Relaxed structures: La2RhIn4Ge2

In La2RhIn4Ge2, every Ge atom was replaced by Si or Pb. Each began in the structure of La2RhIn4Ge2, and the atoms and the lattice relaxed within its symmetry.

La2RhIn4Ge2 (I4/mmm), relaxed in HSE06:
{"group": "I4/mmm", "cell": {"a": 4.509, "c": 21.397}, "sites": [["Ge", "4e", 0, 0, 0.331], ["In", "8g", 0, 0.5, 0.0701], ["La", "4e", 0, 0, 0.1854], ["Rh", "2a", 0, 0, 0]]}

La2RhIn4Si2 (I4/mmm), relaxed in PBEsol:
{"group": "I4/mmm", "cell": {"a": 4.443, "c": 21.122}, "sites": [["In", "8g", 0, 0.5, 0.072], ["La", "4e", 0, 0, 0.1871], ["Rh", "2a", 0, 0, 0], ["Si", "4e", 0, 0, 0.3323]]}

La2RhIn4Si2 (I4/mmm), relaxed in HSE06:
{"group": "I4/mmm", "cell": {"a": 4.471, "c": 21.319}, "sites": [["In", "8g", 0, 0.5, 0.0711], ["La", "4e", 0, 0, 0.1873], ["Rh", "2a", 0, 0, 0], ["Si", "4e", 0, 0, 0.3329]]}

La2RhIn4Pb2 (I4/mmm), relaxed in PBEsol:
{"group": "I4/mmm", "cell": {"a": 4.663, "c": 21.649}, "sites": [["In", "8g", 0, 0.5, 0.067], ["La", "4e", 0, 0, 0.1757], ["Pb", "4e", 0, 0, 0.3268], ["Rh", "2a", 0, 0, 0]]}

La2RhIn4Pb2 (I4/mmm), relaxed in HSE06:
{"group": "I4/mmm", "cell": {"a": 4.695, "c": 21.864}, "sites": [["In", "8g", 0, 0.5, 0.0663], ["La", "4e", 0, 0, 0.1764], ["Pb", "4e", 0, 0, 0.3281], ["Rh", "2a", 0, 0, 0]]}

La2RhIn4Pb2 (I4/mmm), held on the lattice of La2RhIn4Ge2, relaxed in r2SCAN:
{"group": "I4/mmm", "cell": {"a": 4.527, "c": 21.405}, "sites": [["In", "8g", 0, 0.5, 0.0677], ["La", "4e", 0, 0, 0.1786], ["Pb", "4e", 0, 0, 0.3272], ["Rh", "2a", 0, 0, 0]]}

La2RhIn4Pb2 (I4/mmm), held on the lattice of La2RhIn4Ge2, relaxed in PBEsol:
{"group": "I4/mmm", "cell": {"a": 4.477, "c": 21.206}, "sites": [["In", "8g", 0, 0.5, 0.0684], ["La", "4e", 0, 0, 0.1788], ["Pb", "4e", 0, 0, 0.3264], ["Rh", "2a", 0, 0, 0]]}

La2RhIn4Pb2 (I4/mmm), held on the lattice of La2RhIn4Ge2, relaxed in HSE06:
{"group": "I4/mmm", "cell": {"a": 4.509, "c": 21.396}, "sites": [["In", "8g", 0, 0.5, 0.0676], ["La", "4e", 0, 0, 0.1796], ["Pb", "4e", 0, 0, 0.3279], ["Rh", "2a", 0, 0, 0]]}
